Relaxed structures from a DFT study of the C40 TaSi2(0001) / 6.7 F atoms per nm² / C40 TaSi2(0001) junction

They can include metastable forms and reference structures, such as a clean host or a free molecule. Learned potentials proposed many of the starting structures, and made any amorphous part.

The stack (F4Si64Ta32), relaxed in r2SCAN under constraints:
100
Lattice="8.2734 0 0 -4.1367 7.1649 0 0 0 36" pbc="T T F"
Si 0.758 1.194 6.5
Si 3.379 1.194 6.5
Ta 6.205 1.194 6.5
Si -0.758 3.582 6.5
Ta 2.068 3.582 6.5
Si 4.894 3.582 6.5
Ta -2.068 5.971 6.5
Si 0.758 5.971 6.5
Si 3.379 5.971 6.5
Ta 4.137 0 8.686
Si 1.413 0.059 8.686
Si 2.724 2.329 8.686
Ta 0 2.388 8.686
Si 5.55 2.447 8.686
Si -1.413 4.718 8.686
Si 1.413 4.836 8.686
Ta 4.137 4.777 8.686
Si 2.724 7.106 8.686
Si 2.722 0.07 10.85
Si 1.41 2.348 10.888
Ta 4.138 2.4 10.869
Si 6.861 2.435 10.885
Si 5.553 4.705 10.851
Ta -0.003 4.762 10.878
Si 2.724 4.821 10.888
Si 1.421 7.108 10.87
Ta -4.134 7.163 10.88
Si 3.372 1.188 13.004
Ta -2.065 5.954 12.99
Si 0.771 5.983 13.035
Si 0.761 1.208 13.092
Ta 6.197 1.18 13.083
Si -0.787 3.559 13.11
Ta 2.073 3.586 13.129
Si 4.909 3.587 13.089
Si 3.376 5.958 13.074
Ta -0.017 7.16 15.116
Si -2.756 7.144 15.174
Si 2.809 2.349 15.316
Si 5.402 2.373 15.254
Si -1.395 4.847 15.295
Si 1.205 4.79 15.296
Ta 4.112 4.799 15.26
Si 7.049 0.015 15.366
Ta 0 2.387 15.376
F 0.077 6.973 17.127
Si 1.56 2.17 17.473
Ta 5.98 3.614 17.54
Si 0.226 4.15 17.529
Ta 1.908 6.093 17.525
F 2.283 0.74 17.593
Si 7.443 1.14 17.551
Si 3.331 3.933 17.566
F -2.395 5.68 17.87
F 4.77 1.887 17.968
Si 0.476 1.256 19.738
Ta 5.965 1.358 19.705
Si -0.862 3.6 19.749
Ta 1.849 3.604 19.682
Si 3.309 6.029 19.687
Si 4.531 3.838 19.835
Si 0.44 6.226 19.751
Ta -2.294 6.056 19.912
Si 3.035 1.194 19.974
Si 5.236 0.116 21.935
Si 6.719 2.484 21.944
Ta -0.248 4.89 21.932
Si 2.582 4.888 21.913
Ta 8.028 0.091 21.971
Si 1.073 2.488 21.963
Ta 3.907 2.5 21.984
Si 5.205 4.894 22.017
Si 2.58 0.083 22.064
Ta 1.838 6.082 24.149
Si 4.561 1.243 24.161
Ta 1.831 1.314 24.18
Si 7.389 1.355 24.161
Si 0.42 3.646 24.154
Ta 5.974 3.679 24.16
Si 3.242 3.751 24.161
Si 4.547 6.025 24.174
Si -0.864 6.122 24.179
Si 3.25 1.243 26.349
Ta 5.974 1.302 26.349
Si 0.424 1.361 26.349
Si -0.887 3.631 26.349
Ta 1.837 3.69 26.349
Si 4.561 3.749 26.349
Si 3.25 6.019 26.349
Ta -2.3 6.078 26.349
Si 0.424 6.138 26.349
Si 2.595 0.108 28.535
Si 5.216 0.108 28.535
Ta 8.042 0.108 28.535
Si 1.079 2.496 28.535
Ta 3.905 2.496 28.535
Si 6.731 2.496 28.535
Ta -0.231 4.884 28.535
Si 2.595 4.884 28.535
Si 5.216 4.884 28.535

The stack (F4Si58Ta29), relaxed in r2SCAN under constraints:
91
Lattice="8.2734 0 0 -4.1367 7.1649 0 0 0 36" pbc="T T F"
Si 0.758 1.194 6.5
Si 3.379 1.194 6.5
Ta 6.205 1.194 6.5
Si -0.758 3.582 6.5
Ta 2.068 3.582 6.5
Si 4.894 3.582 6.5
Ta -2.068 5.971 6.5
Si 0.758 5.971 6.5
Si 3.379 5.971 6.5
Ta 4.137 0 8.686
Si 1.413 0.059 8.686
Si 2.724 2.329 8.686
Ta 0 2.388 8.686
Si 5.55 2.447 8.686
Si -1.413 4.718 8.686
Si 1.413 4.836 8.686
Ta 4.137 4.777 8.686
Si 2.724 7.106 8.686
Si 1.416 2.299 10.849
Si -2.678 4.726 10.847
Si 2.712 4.832 10.823
Si 2.716 0.03 10.901
Ta 4.127 2.379 10.855
Si 6.837 2.448 10.908
Ta 0.022 4.755 10.886
Si 1.407 7.103 10.919
Ta 4.126 7.162 10.907
Ta 2.033 3.575 12.937
Si 4.616 3.836 12.92
Si 3.393 1.108 13.061
Si 0.776 1.195 13.123
Ta 6.224 1.185 13.103
Si -0.694 3.598 13.097
Si 3.352 5.979 13.141
Si 0.797 5.916 13.201
Ta -2.131 5.962 13.158
F 5.276 2.864 14.137
F 1.825 3.5 14.97
Si -1.109 4.806 15.296
Si 6.845 0.238 15.432
Si 1.728 0.524 15.373
Ta 0.087 2.434 15.375
F 3.839 4.28 15.357
Si 4.7 5.635 15.376
Ta 0.07 7.137 15.355
F 4.095 2.013 15.795
Si 6.838 2.299 17.487
Si 1.526 6.855 17.53
Si 1.448 2.264 17.62
Ta 0.04 4.647 17.607
Si 5.531 4.584 17.593
Ta 4.214 7.005 17.556
Si -1.359 7.124 17.614
Si 2.85 4.605 17.741
Ta 4.172 2.26 17.786
Si 0.792 1.05 19.787
Ta 6.229 1.051 19.779
Si -0.708 3.423 19.777
Ta -2.007 5.824 19.799
Si 0.8 5.815 19.813
Si 3.434 5.831 19.826
Si 3.42 1.055 19.865
Ta 2.111 3.428 19.905
Si 4.951 3.449 19.889
Ta 0.055 2.251 22.018
Si 5.616 2.294 22.018
Si -1.353 4.582 22.007
Ta 4.191 4.65 22.038
Si 1.467 4.71 22.036
Ta 0.057 7.02 22.022
Si 2.775 6.99 22.013
Si -2.674 7.075 22.009
Si 2.771 2.184 22.052
Si 1.471 2.192 24.211
Ta 4.194 2.251 24.211
Si 6.918 2.311 24.211
Ta 0.058 4.64 24.211
Si 5.607 4.581 24.211
Si 2.781 4.699 24.211
Si 1.471 6.969 24.211
Ta 4.194 7.028 24.211
Si -1.355 7.087 24.211
Si 0.815 1.057 26.396
Si 3.437 1.057 26.396
Ta 6.263 1.057 26.396
Si -0.7 3.446 26.396
Ta 2.126 3.446 26.396
Si 4.952 3.446 26.396
Ta -2.011 5.834 26.396
Si 0.815 5.834 26.396
Si 3.437 5.834 26.396

The stack (F4Si58Ta29), relaxed in r2SCAN under constraints:
91
Lattice="8.2734 0 0 -4.1367 7.1649 0 0 0 36" pbc="T T F"
Si 0.758 1.194 6.5
Si 3.379 1.194 6.5
Ta 6.205 1.194 6.5
Si -0.758 3.582 6.5
Ta 2.068 3.582 6.5
Si 4.894 3.582 6.5
Ta -2.068 5.971 6.5
Si 0.758 5.971 6.5
Si 3.379 5.971 6.5
Ta 4.137 0 8.686
Si 1.413 0.059 8.686
Si 2.724 2.329 8.686
Ta 0 2.388 8.686
Si 5.55 2.447 8.686
Si -1.413 4.718 8.686
Si 1.413 4.836 8.686
Ta 4.137 4.777 8.686
Si 2.724 7.106 8.686
Ta 4.137 2.361 10.81
Si 2.712 4.832 10.833
Si 2.724 0.04 10.928
Ta 8.259 0.014 10.909
Si 1.429 2.317 10.865
Si 6.849 2.419 10.89
Si -2.71 4.755 10.855
Ta 0.013 4.777 10.89
Si 1.405 7.113 10.941
Si 4.727 3.682 12.878
Ta 2.071 3.576 12.967
Si 0.773 1.21 13.128
Si 3.42 1.238 13.121
Si -0.744 3.638 13.054
Si 3.385 5.924 13.119
Ta 6.217 1.268 13.182
Si 0.806 5.941 13.195
Ta -2.129 5.955 13.176
F 6.13 2.478 15.013
F 1.706 3.474 15.009
F 3.926 4.116 15.27
Si -1.078 4.833 15.29
Si 2.698 7.021 15.34
Si 1.659 0.455 15.362
Ta -0.055 2.374 15.361
Si 4.711 5.513 15.368
Ta 0.058 7.134 15.36
F 4.031 1.983 15.785
Si 1.476 6.817 17.532
Ta 4.16 6.936 17.54
Si 1.43 2.204 17.608
Si 5.504 4.507 17.579
Ta 0.014 4.571 17.614
Si -1.41 7.067 17.601
Si 6.893 2.235 17.664
Si 2.811 4.52 17.735
Ta 4.149 2.178 17.789
Si 0.756 0.976 19.79
Ta 6.197 0.969 19.821
Si -0.733 3.37 19.809
Si 0.764 5.743 19.817
Ta -2.051 5.751 19.789
Si 3.399 5.757 19.819
Si 3.387 0.978 19.865
Ta 2.077 3.354 19.914
Si 4.907 3.37 19.897
Ta 0.01 2.17 22.023
Si 5.57 2.225 22.031
Si -1.404 4.514 22.02
Si 1.423 4.631 22.044
Ta 4.145 4.568 22.043
Ta 0.012 6.94 22.029
Si 2.733 6.903 22.028
Si -2.717 6.994 22.014
Si 2.727 2.101 22.057
Si 1.425 2.115 24.219
Ta 4.148 2.174 24.219
Si 6.872 2.233 24.219
Si 5.561 4.503 24.219
Ta 0.012 4.562 24.219
Si 2.735 4.622 24.219
Si 1.425 6.892 24.219
Si -1.401 7.01 24.219
Ta 4.148 6.951 24.219
Si 0.769 0.98 26.405
Si 3.391 0.98 26.405
Ta 6.217 0.98 26.405
Si -0.746 3.368 26.405
Ta 2.08 3.368 26.405
Si 4.906 3.368 26.405
Ta -2.057 5.757 26.405
Si 0.769 5.757 26.405
Si 3.391 5.757 26.405

The stack (F4Si64Ta32), relaxed in r2SCAN under constraints:
100
Lattice="8.2734 0 0 -4.1367 7.1649 0 0 0 36" pbc="T T F"
Si 0.758 1.194 6.5
Si 3.379 1.194 6.5
Ta 6.205 1.194 6.5
Si -0.758 3.582 6.5
Ta 2.068 3.582 6.5
Si 4.894 3.582 6.5
Ta -2.068 5.971 6.5
Si 0.758 5.971 6.5
Si 3.379 5.971 6.5
Ta 4.137 0 8.686
Si 1.413 0.059 8.686
Si 2.724 2.329 8.686
Ta 0 2.388 8.686
Si 5.55 2.447 8.686
Si -1.413 4.718 8.686
Si 1.413 4.836 8.686
Ta 4.137 4.777 8.686
Si 2.724 7.106 8.686
Si 2.726 0.063 10.86
Si 1.418 2.339 10.873
Ta 4.139 2.39 10.876
Si 6.854 2.433 10.862
Si 5.539 4.714 10.873
Ta 0.004 4.794 10.87
Si 2.726 4.828 10.889
Si 1.421 7.116 10.875
Ta 4.134 7.149 10.882
Si 0.78 1.193 13.027
Si -0.774 3.583 13.007
Ta -2.066 5.981 13.029
Si 3.372 1.178 13.064
Ta 6.215 1.188 13.079
Ta 2.041 3.581 13.095
Si 4.908 3.602 13.079
Si 0.756 5.986 13.076
Si 3.357 5.963 13.131
Ta 0.036 2.375 15.101
Ta 4.133 0.031 15.242
Si -1.303 4.723 15.153
Si 2.899 2.403 15.258
Si 5.555 2.409 15.316
Si 1.24 4.818 15.289
Ta 4.189 4.764 15.339
Si -2.743 7.106 15.316
Si 7.021 0.083 15.371
F 0.349 2.355 17.09
Si 4.753 1.116 17.498
Ta 2.063 1.241 17.493
F -1.463 3.705 17.499
Si 2.788 3.666 17.465
Si 5.199 3.669 17.49
Ta 1.992 6.029 17.482
Si -3.527 6.203 17.472
F 0.131 5.189 17.86
F 7.218 1.688 18.633
Ta 4.108 2.549 19.643
Si 2.832 0.073 19.666
Si 5.374 0.13 19.745
Ta 8.207 0.094 19.734
Si -2.816 4.931 19.68
Si 2.819 4.9 19.726
Si 1.315 2.544 19.756
Si -1.454 2.76 19.889
Ta -0.007 4.922 19.893
Si 0.726 1.332 21.902
Si 3.338 1.335 21.884
Ta 6.191 1.33 21.933
Ta 2.043 3.729 21.947
Si 4.866 3.695 21.928
Ta -2.091 6.116 21.922
Si 3.351 6.126 21.939
Si -0.751 3.76 22.04
Si 0.753 6.104 21.983
Ta 4.111 0.149 24.127
Si 6.841 0.084 24.136
Si 1.395 0.192 24.125
Ta -0.021 2.507 24.136
Si 2.699 2.463 24.128
Si 5.518 2.577 24.128
Si -1.452 4.872 24.148
Ta 4.114 4.913 24.125
Si 1.397 4.974 24.148
Ta -0.024 0.137 26.32
Si 5.526 0.078 26.32
Si 2.7 0.196 26.32
Si 1.389 2.466 26.32
Ta 4.113 2.525 26.32
Si -1.437 2.584 26.32
Si -2.747 4.854 26.32
Ta -0.024 4.913 26.32
Si 2.7 4.973 26.32
Si 0.734 1.331 28.506
Si 3.355 1.331 28.506
Ta 6.181 1.331 28.506
Si -0.781 3.719 28.506
Ta 2.045 3.719 28.506
Si 4.871 3.719 28.506
Ta -2.092 6.108 28.506
Si 0.734 6.108 28.506
Si 3.355 6.108 28.506

The stack (F4Si64Ta32), relaxed in r2SCAN under constraints:
100
Lattice="8.2734 0 0 -4.1367 7.1649 0 0 0 36" pbc="T T F"
Si 0.758 1.194 6.5
Si 3.379 1.194 6.5
Ta 6.205 1.194 6.5
Si -0.758 3.582 6.5
Ta 2.068 3.582 6.5
Si 4.894 3.582 6.5
Ta -2.068 5.971 6.5
Si 0.758 5.971 6.5
Si 3.379 5.971 6.5
Ta 4.137 0 8.686
Si 1.413 0.059 8.686
Si 2.724 2.329 8.686
Ta 0 2.388 8.686
Si 5.55 2.447 8.686
Si -1.413 4.718 8.686
Si 1.413 4.836 8.686
Ta 4.137 4.777 8.686
Si 2.724 7.106 8.686
Si 2.727 0.06 10.872
Si 1.42 2.346 10.862
Ta 4.135 2.397 10.884
Si 6.849 2.431 10.87
Si -2.722 4.72 10.869
Ta 0.004 4.776 10.88
Si 2.724 4.835 10.871
Si 1.412 7.114 10.888
Ta 4.132 7.156 10.867
Si 0.764 1.226 12.992
Si -0.781 3.572 13.038
Si 3.358 1.183 13.071
Ta 6.2 1.195 13.112
Ta 2.067 3.601 13.062
Si 4.913 3.598 13.076
Ta -2.069 5.969 13.06
Si 0.774 5.97 13.096
Si 3.383 5.959 13.079
Ta 0.016 2.343 15.146
Si 1.258 0.045 15.159
Si 2.765 2.397 15.247
Si -1.262 4.697 15.18
Ta 0.008 7.151 15.23
Si 7.04 0.004 15.324
Si 5.366 2.374 15.308
Si 1.233 4.733 15.348
Ta 4.199 4.8 15.312
F 2.306 0.009 16.541
F 0.606 1.841 17.258
Si 3.112 3.516 17.441
Si 4.797 1.136 17.506
Ta 6.059 3.485 17.541
Ta 2.036 6.013 17.483
Si 7.279 1.198 17.556
F -0.263 4.267 17.715
Si 4.628 5.688 17.673
F -1.066 6.3 18.589
Si 2.633 4.649 19.642
Si 2.405 0.194 19.745
Ta 3.952 2.323 19.69
Si 6.919 2.278 19.723
Ta -0.159 4.643 19.749
Si 1.234 7.137 19.709
Si 1.178 2.316 19.78
Si 5.251 4.638 19.771
Ta 3.95 7.031 19.784
Si 0.627 1.108 21.933
Ta 6.068 1.127 21.915
Si 3.243 1.154 21.938
Si -0.902 3.535 21.929
Ta 1.896 3.527 21.936
Si 4.752 3.47 21.91
Ta -2.204 5.892 21.895
Si 0.597 5.896 21.881
Si 3.2 5.894 21.919
Ta -0.15 2.313 24.098
Si 2.573 2.259 24.113
Si 5.406 2.371 24.111
Si -1.564 4.653 24.112
Ta 3.993 4.699 24.098
Si 1.265 4.773 24.113
Si 2.576 7.033 24.106
Si -2.866 7.136 24.107
Ta -0.142 7.098 24.091
Si 1.266 2.254 26.292
Ta 3.99 2.313 26.292
Si 6.713 2.372 26.292
Si 5.403 4.642 26.292
Ta -0.147 4.702 26.292
Si 2.577 4.761 26.292
Si 1.266 7.031 26.292
Si -1.56 7.149 26.292
Ta 3.99 7.09 26.292
Si 0.611 1.119 28.478
Si 3.232 1.119 28.478
Ta 6.058 1.119 28.478
Si -0.905 3.507 28.478
Ta 1.921 3.507 28.478
Si 4.747 3.507 28.478
Ta -2.215 5.896 28.478
Si 0.611 5.896 28.478
Si 3.232 5.896 28.478

The stack (F4Si58Ta29), relaxed in r2SCAN under constraints:
91
Lattice="8.2734 0 0 -4.1367 7.1649 0 0 0 36" pbc="T T F"
Si 0.758 1.194 6.5
Si 3.379 1.194 6.5
Ta 6.205 1.194 6.5
Si -0.758 3.582 6.5
Ta 2.068 3.582 6.5
Si 4.894 3.582 6.5
Ta -2.068 5.971 6.5
Si 0.758 5.971 6.5
Si 3.379 5.971 6.5
Ta 4.137 0 8.686
Si 1.413 0.059 8.686
Si 2.724 2.329 8.686
Ta 0 2.388 8.686
Si 5.55 2.447 8.686
Si -1.413 4.718 8.686
Si 1.413 4.836 8.686
Ta 4.137 4.777 8.686
Si 2.724 7.106 8.686
Si 1.408 2.304 10.842
Si 2.715 4.827 10.812
Si 2.738 0.066 10.899
Ta 4.13 2.407 10.886
Si 6.848 2.452 10.894
Si -2.72 4.717 10.884
Ta 0.009 4.773 10.868
Si 1.419 7.15 10.895
Ta 4.126 7.158 10.917
Ta 2.016 3.566 12.919
Ta -2.032 5.978 13.047
Si 0.767 6.048 13.016
Si 0.776 1.152 13.134
Ta 6.185 1.256 13.124
Si -0.76 3.624 13.091
Si 3.44 5.752 13.054
Si 3.358 1.24 13.17
Si 4.793 3.675 13.152
F 1.868 3.331 14.922
F 3.348 5.923 14.872
Si 1.619 0.271 15.305
Ta 0.009 2.481 15.31
Si 5.454 2.592 15.316
Si -1.632 4.75 15.312
Ta 4.251 0.093 15.351
Si 6.877 0.321 15.477
F 1.062 5.377 15.67
F 3.235 4.165 16.438
Si 2.782 0.289 17.494
Si -1.363 2.633 17.543
Ta 0.051 4.983 17.496
Ta 0.083 0.198 17.65
Si 5.587 0.163 17.616
Si 1.431 2.467 17.637
Ta 4.204 2.559 17.64
Si -2.674 4.988 17.594
Si 2.914 5.141 17.774
Si 0.842 1.381 19.786
Si 3.457 1.378 19.77
Ta 6.272 1.392 19.774
Si -0.663 3.764 19.753
Ta 2.141 3.783 19.789
Si 4.982 3.78 19.767
Si 0.809 6.131 19.779
Ta -1.946 6.163 19.791
Si 3.505 6.215 19.877
Si 6.927 0.147 21.991
Si 1.501 0.235 21.985
Ta 4.215 0.185 21.968
Si 2.805 2.515 21.977
Ta 0.082 2.569 21.97
Si 5.631 2.633 21.972
Si -1.336 4.898 21.975
Si 1.493 5.015 21.982
Ta 4.221 4.953 21.987
Si 5.631 0.124 24.165
Ta 0.081 0.183 24.165
Si 2.805 0.243 24.165
Si 1.494 2.513 24.165
Si -1.332 2.631 24.165
Ta 4.218 2.572 24.165
Si -2.642 4.901 24.165
Ta 0.081 4.96 24.165
Si 2.805 5.019 24.165
Si 0.839 1.378 26.351
Si 3.46 1.378 26.351
Ta 6.286 1.378 26.351
Si -0.676 3.766 26.351
Ta 2.15 3.766 26.351
Si 4.976 3.766 26.351
Ta -1.987 6.154 26.351
Si 0.839 6.154 26.351
Si 3.46 6.154 26.351

The stack (F4Si62Ta31), relaxed in r2SCAN under constraints:
97
Lattice="8.2734 0 0 -4.1367 7.1649 0 0 0 36" pbc="T T F"
Si 0.758 1.194 6.5
Si 3.379 1.194 6.5
Ta 6.205 1.194 6.5
Si -0.758 3.582 6.5
Ta 2.068 3.582 6.5
Si 4.894 3.582 6.5
Ta -2.068 5.971 6.5
Si 0.758 5.971 6.5
Si 3.379 5.971 6.5
Ta 4.137 0 8.686
Si 1.413 0.059 8.686
Si 2.724 2.329 8.686
Ta 0 2.388 8.686
Si 5.55 2.447 8.686
Si -1.413 4.718 8.686
Si 1.413 4.836 8.686
Ta 4.137 4.777 8.686
Si 2.724 7.106 8.686
Ta 0.001 0.003 10.873
Si 2.726 0.046 10.885
Si 1.414 2.335 10.873
Ta 4.137 2.385 10.87
Si 6.862 2.431 10.878
Si -2.72 4.731 10.877
Ta -0.001 4.769 10.861
Si 2.719 4.837 10.876
Si 1.417 7.118 10.873
Si 4.893 3.601 13.04
Si 0.744 5.98 13.04
Si 0.77 1.178 13.088
Si 3.375 1.183 13.074
Ta 6.195 1.198 13.093
Si -0.757 3.558 13.05
Ta 2.068 3.579 13.065
Ta -2.063 5.947 13.105
Si 3.365 5.979 13.054
Ta 4.151 0.013 15.239
Ta 0.024 2.371 15.237
Si 1.24 4.831 15.19
Ta 4.104 4.79 15.159
Si 1.466 0.098 15.262
Si 5.462 2.478 15.302
Si -1.286 4.638 15.348
Si 2.665 7.084 15.257
Si 2.824 2.406 15.36
F -1.546 4.971 16.958
Si 6.542 1.719 17.28
F 4.127 4.856 17.327
Ta 4.127 7.017 17.327
F -0.009 7.066 17.327
Si 1.713 1.718 17.373
F 1.528 4.97 17.696
Si 5.43 2.404 19.294
Si 1.265 4.636 19.306
Ta 4.103 0.012 19.416
Si 6.788 0.097 19.393
Ta -0.043 2.369 19.417
Si 2.792 2.477 19.352
Si -2.683 7.082 19.397
Si -1.26 4.83 19.464
Ta 4.15 4.789 19.495
Ta 2.044 5.945 21.549
Ta 2.059 1.196 21.561
Si 4.879 1.182 21.58
Si 7.484 1.176 21.566
Si 0.738 3.557 21.604
Si 3.361 3.599 21.614
Ta 6.186 3.577 21.589
Si -3.384 5.977 21.6
Si -0.763 5.978 21.614
Si 5.529 0.044 23.769
Ta 8.253 0.001 23.781
Si 6.841 2.333 23.781
Si 1.392 2.429 23.777
Ta 4.117 2.383 23.785
Si 2.701 4.729 23.778
Si -2.738 4.835 23.778
Ta -0.019 4.767 23.794
Si -1.436 7.116 23.781
Si 6.841 0.057 25.969
Si 5.531 2.327 25.969
Ta -0.019 2.387 25.969
Si 2.705 2.446 25.969
Si 1.394 4.716 25.969
Si -1.432 4.834 25.969
Ta 4.118 4.775 25.969
Si -2.743 7.104 25.969
Ta -0.019 7.163 25.969
Ta 2.049 1.192 28.154
Si 4.875 1.192 28.154
Si 7.497 1.192 28.154
Si 0.739 3.581 28.154
Si 3.36 3.581 28.154
Ta 6.186 3.581 28.154
Si -3.398 5.969 28.154
Si -0.777 5.969 28.154
Ta 2.049 5.969 28.154

The stack (F4Si58Ta29), relaxed in r2SCAN under constraints:
91
Lattice="8.2734 0 0 -4.1367 7.1649 0 0 0 36" pbc="T T F"
Si 0.758 1.194 6.5
Si 3.379 1.194 6.5
Ta 6.205 1.194 6.5
Si -0.758 3.582 6.5
Ta 2.068 3.582 6.5
Si 4.894 3.582 6.5
Ta -2.068 5.971 6.5
Si 0.758 5.971 6.5
Si 3.379 5.971 6.5
Ta 4.137 0 8.686
Si 1.413 0.059 8.686
Si 2.724 2.329 8.686
Ta 0 2.388 8.686
Si 5.55 2.447 8.686
Si -1.413 4.718 8.686
Si 1.413 4.836 8.686
Ta 4.137 4.777 8.686
Si 2.724 7.106 8.686
Si 1.433 2.312 10.848
Ta 4.139 2.355 10.839
Ta -0.001 4.781 10.844
Si 2.705 4.848 10.842
Ta -0.002 0.005 10.88
Si 2.715 0.033 10.934
Si 6.849 2.418 10.903
Si -2.714 4.723 10.893
Si 1.414 7.114 10.932
Si -0.605 3.618 13.013
Ta 2.031 3.572 12.963
Si 4.617 3.645 12.979
Si 3.404 1.186 13.131
Ta -2.127 5.949 13.133
Si 3.416 5.934 13.065
Si 0.763 1.18 13.154
Ta 6.243 1.171 13.16
Si 0.733 5.951 13.151
Si 6.105 3.502 14.733
F 2.023 3.317 15.027
Ta 4.2 0.105 15.406
Si 1.671 0.447 15.361
Ta 0.143 2.625 15.397
F 3.462 4.967 15.418
Si 6.821 0.483 15.584
Si 5.022 5.451 15.574
F 0.229 4.828 15.719
F 4.177 2.205 15.771
Si 2.806 0.054 17.64
Si -1.408 2.52 17.56
Si 1.522 7.059 17.636
Ta 0.12 0.022 17.661
Si 5.541 4.671 17.742
Si 1.505 2.38 17.751
Ta 4.193 2.369 17.848
Si 2.876 4.734 17.842
Ta 0.1 4.78 17.795
Si 0.8 1.196 19.879
Si 3.414 1.192 19.939
Ta 6.241 1.204 19.865
Si -0.708 3.581 19.914
Ta -2.006 5.973 19.904
Si 0.813 5.962 19.942
Si 3.446 5.987 19.915
Ta 2.101 3.584 20.018
Si 4.931 3.573 19.976
Ta 4.192 0.005 22.123
Si 1.463 0.052 22.11
Si 2.779 2.322 22.145
Ta 0.058 2.395 22.119
Si 5.614 2.436 22.115
Si -1.359 4.729 22.111
Ta 4.193 4.792 22.135
Si 1.47 4.859 22.145
Si 2.779 7.14 22.106
Ta 0.056 0.005 24.312
Si 2.78 0.064 24.312
Si 1.469 2.334 24.312
Ta 4.193 2.393 24.312
Si -1.357 2.453 24.312
Si -2.668 4.723 24.312
Ta 0.056 4.782 24.312
Si 2.78 4.841 24.312
Si 1.469 7.111 24.312
Si 0.814 1.199 26.498
Si 3.435 1.199 26.498
Ta 6.261 1.199 26.498
Si -0.702 3.588 26.498
Ta 2.124 3.588 26.498
Si 4.95 3.588 26.498
Ta -2.012 5.976 26.498
Si 0.814 5.976 26.498
Si 3.435 5.976 26.498

The stack (F4Si64Ta32), relaxed in r2SCAN under constraints:
100
Lattice="8.2734 0 0 -4.1367 7.1649 0 0 0 36" pbc="T T F"
Si 0.758 1.194 6.5
Si 3.379 1.194 6.5
Ta 6.205 1.194 6.5
Si -0.758 3.582 6.5
Ta 2.068 3.582 6.5
Si 4.894 3.582 6.5
Ta -2.068 5.971 6.5
Si 0.758 5.971 6.5
Si 3.379 5.971 6.5
Ta 4.137 0 8.686
Si 1.413 0.059 8.686
Si 2.724 2.329 8.686
Ta 0 2.388 8.686
Si 5.55 2.447 8.686
Si -1.413 4.718 8.686
Si 1.413 4.836 8.686
Ta 4.137 4.777 8.686
Si 2.724 7.106 8.686
Ta 0.002 0.008 10.879
Si 2.722 0.049 10.87
Si 1.412 2.342 10.88
Ta 4.139 2.378 10.876
Si 6.858 2.43 10.875
Si 5.55 4.705 10.87
Ta -0.001 4.771 10.862
Si 2.719 4.829 10.871
Si 1.417 7.122 10.876
Ta -2.116 5.97 13.041
Si 0.732 5.973 13.03
Si 3.374 5.955 13.035
Si 0.75 1.214 13.104
Si 3.344 1.207 13.066
Ta 6.189 1.204 13.113
Si -0.752 3.58 13.065
Ta 2.076 3.587 13.075
Si 4.897 3.575 13.063
Ta 4.124 0.073 15.169
Si -1.329 4.725 15.207
Si 1.206 4.846 15.177
Ta 4.129 4.805 15.171
Si 1.431 0.011 15.308
Ta 0.041 2.388 15.321
Si 2.722 7.068 15.257
Si 2.761 2.373 15.373
Si 5.575 2.492 15.364
F 3.583 5.062 17.141
Si 5.649 0.108 17.351
Si -1.452 6.958 17.415
Ta 4.149 7.047 17.548
Si -1.197 2.165 17.604
Ta 4.197 2.167 17.636
Si 1.423 2.401 17.553
F -1.045 5.335 17.566
F 1.334 5.631 17.83
F 5.35 3.915 17.928
Ta 2.051 0.896 19.683
Si 0.581 3.481 19.671
Si 4.874 0.932 19.785
Si 7.476 0.983 19.774
Si 3.206 3.395 19.788
Si 4.804 5.768 19.828
Ta 6.116 3.351 19.852
Si -0.82 5.659 19.931
Ta 2.024 5.745 19.902
Si 2.779 2.143 21.936
Ta -0.042 2.17 21.958
Si 5.374 2.177 21.991
Si -1.356 4.519 22.034
Si 1.266 4.572 22.019
Ta 4.076 4.561 22.013
Si -2.872 6.956 21.968
Ta -0.035 6.951 22.022
Si 2.813 6.951 22.008
Si 0.619 0.926 24.177
Si 3.435 1.03 24.191
Ta 6.162 0.979 24.179
Si 4.746 3.302 24.191
Si -0.686 3.402 24.19
Ta 2.034 3.351 24.169
Si 0.616 5.683 24.191
Ta -2.111 5.757 24.18
Si 3.444 5.818 24.192
Si 7.578 0.911 26.373
Ta 2.028 0.971 26.373
Si 4.752 1.03 26.373
Si 3.441 3.3 26.373
Si 0.615 3.418 26.373
Ta 6.165 3.359 26.373
Si -0.696 5.688 26.373
Ta 2.028 5.747 26.373
Si 4.752 5.806 26.373
Ta -0.04 2.165 28.558
Si 2.786 2.165 28.558
Si 5.407 2.165 28.558
Si -1.351 4.553 28.558
Si 1.27 4.553 28.558
Ta 4.096 4.553 28.558
Si -2.866 6.941 28.558
Ta -0.04 6.941 28.558
Si 2.786 6.941 28.558
